Relaxed structures: CdAlSbSe

Biaxial strain was applied to CdAlSbSe in the (0001) plane. Positive strain is tensile. Indices refer to the conventional cell of the ordered crystal (R3m). The atoms and the rest of the lattice relaxed, so that the only stress is the imposed one.

CdAlSbSe (R3m), relaxed in PBEsol+D3(BJ) (GPAW):
{"group": "R3m", "cell": {"a": 4.277, "c": 20.842}, "sites": [["Al", "3a", 0, 0, 0.4954], ["Cd", "3a", 0, 0, 0.0005], ["Sb", "3a", 0, 0, 0.8699], ["Se", "3a", 0, 0, 0.3795]]}

CdAlSbSe (R3m), relaxed in MS2 (GPAW):
{"group": "R3m", "cell": {"a": 4.336, "c": 21.15}, "sites": [["Al", "3a", 0, 0, 0.4954], ["Cd", "3a", 0, 0, 0.9998], ["Sb", "3a", 0, 0, 0.8697], ["Se", "3a", 0, 0, 0.3804]]}

CdAlSbSe (R3m), relaxed in CAM-B3LYP (our DFT code):
{"group": "R3m", "cell": {"a": 4.348, "c": 21.257}, "sites": [["Al", "3a", 0, 0, 0.4954], ["Cd", "3a", 0, 0, 0.9997], ["Sb", "3a", 0, 0, 0.8691], ["Se", "3a", 0, 0, 0.3811]]}

CdAlSbSe (R3m), relaxed in optB88-vdW (CP2K):
{"group": "R3m", "cell": {"a": 4.397, "c": 21.501}, "sites": [["Al", "3a", 0, 0, 0.4954], ["Cd", "3a", 0, 0, 0.9997], ["Sb", "3a", 0, 0, 0.8687], ["Se", "3a", 0, 0, 0.3814]]}

CdAlSbSe (R3m), -1% biaxial strain in the (0001) plane, relaxed in HSE06 (our DFT code):
{"group": "R3m", "cell": {"a": 4.308, "c": 21.379}, "sites": [["Al", "3a", 0, 0, 0.4948], ["Cd", "3a", 0, 0, 0.9997], ["Sb", "3a", 0, 0, 0.8696], ["Se", "3a", 0, 0, 0.3812]]}

CdAlSbSe (R3m), -1% biaxial strain in the (0001) plane, relaxed in PBEsol (our DFT code):
{"group": "R3m", "cell": {"a": 4.286, "c": 21.221}, "sites": [["Al", "3a", 0, 0, 0.5051], ["Cd", "3a", 0, 0, 0.0001], ["Sb", "3a", 0, 0, 0.1299], ["Se", "3a", 0, 0, 0.6197]]}

CdAlSbSe (R3m), -1% biaxial strain in the (0001) plane, relaxed in r2SCAN (our DFT code):
{"group": "R3m", "cell": {"a": 4.306, "c": 21.378}, "sites": [["Al", "3a", 0, 0, 0.4949], ["Cd", "3a", 0, 0, 0.9995], ["Sb", "3a", 0, 0, 0.8697], ["Se", "3a", 0, 0, 0.3813]]}

CdAlSbSe (R3m), -1% biaxial strain in the (0001) plane, relaxed in PBEsol+D3(BJ) (GPAW):
{"group": "R3m", "cell": {"a": 4.235, "c": 20.996}, "sites": [["Al", "3a", 0, 0, 0.495], ["Cd", "3a", 0, 0, 0.9999], ["Sb", "3a", 0, 0, 0.8704], ["Se", "3a", 0, 0, 0.38]]}

CdAlSbSe (R3m), -1% biaxial strain in the (0001) plane, relaxed in MS2 (GPAW):
{"group": "R3m", "cell": {"a": 4.293, "c": 21.288}, "sites": [["Al", "3a", 0, 0, 0.505], ["Cd", "3a", 0, 0, 0.0008], ["Sb", "3a", 0, 0, 0.1298], ["Se", "3a", 0, 0, 0.6191]]}

CdAlSbSe (R3m), -1% biaxial strain in the (0001) plane, relaxed in CAM-B3LYP (our DFT code):
{"group": "R3m", "cell": {"a": 4.304, "c": 21.377}, "sites": [["Al", "3a", 0, 0, 0.5049], ["Cd", "3a", 0, 0, 0.0008], ["Sb", "3a", 0, 0, 0.1305], ["Se", "3a", 0, 0, 0.6185]]}

CdAlSbSe (R3m), -1% biaxial strain in the (0001) plane, relaxed in optB88-vdW (CP2K):
{"group": "R3m", "cell": {"a": 4.353, "c": 21.634}, "sites": [["Al", "3a", 0, 0, 0.5049], ["Cd", "3a", 0, 0, 0.0008], ["Sb", "3a", 0, 0, 0.1309], ["Se", "3a", 0, 0, 0.6181]]}

CdAlSbSe (R3m), -2% biaxial strain in the (0001) plane, relaxed in HSE06 (our DFT code):
{"group": "R3m", "cell": {"a": 4.265, "c": 21.516}, "sites": [["Al", "3a", 0, 0, 0.4945], ["Cd", "3a", 0, 0, 0.9991], ["Sb", "3a", 0, 0, 0.8701], ["Se", "3a", 0, 0, 0.3816]]}

CdAlSbSe (R3m), -2% biaxial strain in the (0001) plane, relaxed in PBEsol (our DFT code):
{"group": "R3m", "cell": {"a": 4.242, "c": 21.369}, "sites": [["Al", "3a", 0, 0, 0.4945], ["Cd", "3a", 0, 0, 0.9993], ["Sb", "3a", 0, 0, 0.8707], ["Se", "3a", 0, 0, 0.3808]]}

CdAlSbSe (R3m), -2% biaxial strain in the (0001) plane, relaxed in r2SCAN (our DFT code):
{"group": "R3m", "cell": {"a": 4.263, "c": 21.518}, "sites": [["Al", "3a", 0, 0, 0.4945], ["Cd", "3a", 0, 0, 0.9989], ["Sb", "3a", 0, 0, 0.8702], ["Se", "3a", 0, 0, 0.3817]]}

CdAlSbSe (R3m), -2% biaxial strain in the (0001) plane, relaxed in PBEsol+D3(BJ) (GPAW):
{"group": "R3m", "cell": {"a": 4.192, "c": 21.154}, "sites": [["Al", "3a", 0, 0, 0.5055], ["Cd", "3a", 0, 0, 0.0008], ["Sb", "3a", 0, 0, 0.129], ["Se", "3a", 0, 0, 0.6194]]}

CdAlSbSe (R3m), -2% biaxial strain in the (0001) plane, relaxed in MS2 (GPAW):
{"group": "R3m", "cell": {"a": 4.25, "c": 21.43}, "sites": [["Al", "3a", 0, 0, 0.5054], ["Cd", "3a", 0, 0, 0.0014], ["Sb", "3a", 0, 0, 0.1293], ["Se", "3a", 0, 0, 0.6186]]}

CdAlSbSe (R3m), -2% biaxial strain in the (0001) plane, relaxed in CAM-B3LYP (our DFT code):
{"group": "R3m", "cell": {"a": 4.261, "c": 21.501}, "sites": [["Al", "3a", 0, 0, 0.5052], ["Cd", "3a", 0, 0, 0.0013], ["Sb", "3a", 0, 0, 0.1301], ["Se", "3a", 0, 0, 0.6181]]}

CdAlSbSe (R3m), -2% biaxial strain in the (0001) plane, relaxed in optB88-vdW (CP2K):
{"group": "R3m", "cell": {"a": 4.309, "c": 21.772}, "sites": [["Al", "3a", 0, 0, 0.4948], ["Cd", "3a", 0, 0, 0.9986], ["Sb", "3a", 0, 0, 0.8696], ["Se", "3a", 0, 0, 0.3824]]}

CdAlSbSe (R3m), -3% biaxial strain in the (0001) plane, relaxed in HSE06 (our DFT code):
{"group": "R3m", "cell": {"a": 4.221, "c": 21.656}, "sites": [["Al", "3a", 0, 0, 0.4941], ["Cd", "3a", 0, 0, 0.9985], ["Sb", "3a", 0, 0, 0.8705], ["Se", "3a", 0, 0, 0.3821]]}

CdAlSbSe (R3m), -3% biaxial strain in the (0001) plane, relaxed in PBEsol (our DFT code):
{"group": "R3m", "cell": {"a": 4.199, "c": 21.521}, "sites": [["Al", "3a", 0, 0, 0.5059], ["Cd", "3a", 0, 0, 0.0013], ["Sb", "3a", 0, 0, 0.1288], ["Se", "3a", 0, 0, 0.6186]]}

CdAlSbSe (R3m), -3% biaxial strain in the (0001) plane, relaxed in r2SCAN (our DFT code):
{"group": "R3m", "cell": {"a": 4.219, "c": 21.661}, "sites": [["Al", "3a", 0, 0, 0.4941], ["Cd", "3a", 0, 0, 0.9983], ["Sb", "3a", 0, 0, 0.8707], ["Se", "3a", 0, 0, 0.3822]]}

CdAlSbSe (R3m), -3% biaxial strain in the (0001) plane, relaxed in PBEsol+D3(BJ) (GPAW):
{"group": "R3m", "cell": {"a": 4.149, "c": 21.316}, "sites": [["Al", "3a", 0, 0, 0.4941], ["Cd", "3a", 0, 0, 0.9985], ["Sb", "3a", 0, 0, 0.8716], ["Se", "3a", 0, 0, 0.3811]]}

CdAlSbSe (R3m), -3% biaxial strain in the (0001) plane, relaxed in MS2 (GPAW):
{"group": "R3m", "cell": {"a": 4.206, "c": 21.576}, "sites": [["Al", "3a", 0, 0, 0.5058], ["Cd", "3a", 0, 0, 0.002], ["Sb", "3a", 0, 0, 0.1288], ["Se", "3a", 0, 0, 0.6181]]}

CdAlSbSe (R3m), -3% biaxial strain in the (0001) plane, relaxed in CAM-B3LYP (our DFT code):
{"group": "R3m", "cell": {"a": 4.217, "c": 21.63}, "sites": [["Al", "3a", 0, 0, 0.4945], ["Cd", "3a", 0, 0, 0.9981], ["Sb", "3a", 0, 0, 0.8704], ["Se", "3a", 0, 0, 0.3823]]}

CdAlSbSe (R3m), -3% biaxial strain in the (0001) plane, relaxed in optB88-vdW (CP2K):
{"group": "R3m", "cell": {"a": 4.265, "c": 21.912}, "sites": [["Al", "3a", 0, 0, 0.4944], ["Cd", "3a", 0, 0, 0.998], ["Sb", "3a", 0, 0, 0.87], ["Se", "3a", 0, 0, 0.3829]]}

CdAlSbSe (R3m), -3% biaxial strain in the (0001) plane, other dimensions held, relaxed in HSE06 (our DFT code):
{"group": "R3m", "cell": {"a": 4.221, "c": 21.246}, "sites": [["Al", "3a", 0, 0, 0.4946], ["Cd", "3a", 0, 0, 0.9992], ["Sb", "3a", 0, 0, 0.8702], ["Se", "3a", 0, 0, 0.3814]]}

CdAlSbSe (R3m), -3% biaxial strain in the (0001) plane, other dimensions held, relaxed in PBEsol (our DFT code):
{"group": "R3m", "cell": {"a": 4.199, "c": 21.077}, "sites": [["Al", "3a", 0, 0, 0.5054], ["Cd", "3a", 0, 0, 0.0005], ["Sb", "3a", 0, 0, 0.1293], ["Se", "3a", 0, 0, 0.6194]]}

CdAlSbSe (R3m), -3% biaxial strain in the (0001) plane, other dimensions held, relaxed in r2SCAN (our DFT code):
{"group": "R3m", "cell": {"a": 4.219, "c": 21.243}, "sites": [["Al", "3a", 0, 0, 0.4946], ["Cd", "3a", 0, 0, 0.999], ["Sb", "3a", 0, 0, 0.8703], ["Se", "3a", 0, 0, 0.3815]]}

CdAlSbSe (R3m), -3% biaxial strain in the (0001) plane, other dimensions held, relaxed in PBEsol+D3(BJ) (GPAW):
{"group": "R3m", "cell": {"a": 4.149, "c": 20.843}, "sites": [["Al", "3a", 0, 0, 0.4946], ["Cd", "3a", 0, 0, 0.9994], ["Sb", "3a", 0, 0, 0.871], ["Se", "3a", 0, 0, 0.3803]]}

CdAlSbSe (R3m), -3% biaxial strain in the (0001) plane, other dimensions held, relaxed in MS2 (GPAW):
{"group": "R3m", "cell": {"a": 4.206, "c": 21.15}, "sites": [["Al", "3a", 0, 0, 0.5053], ["Cd", "3a", 0, 0, 0.0012], ["Sb", "3a", 0, 0, 0.1292], ["Se", "3a", 0, 0, 0.6189]]}

CdAlSbSe (R3m), -3% biaxial strain in the (0001) plane, other dimensions held, relaxed in CAM-B3LYP (our DFT code):
{"group": "R3m", "cell": {"a": 4.217, "c": 21.257}, "sites": [["Al", "3a", 0, 0, 0.4948], ["Cd", "3a", 0, 0, 0.9987], ["Sb", "3a", 0, 0, 0.87], ["Se", "3a", 0, 0, 0.3817]]}

CdAlSbSe (R3m), -3% biaxial strain in the (0001) plane, other dimensions held, relaxed in optB88-vdW (CP2K):
{"group": "R3m", "cell": {"a": 4.265, "c": 21.501}, "sites": [["Al", "3a", 0, 0, 0.4949], ["Cd", "3a", 0, 0, 0.9986], ["Sb", "3a", 0, 0, 0.8696], ["Se", "3a", 0, 0, 0.3821]]}
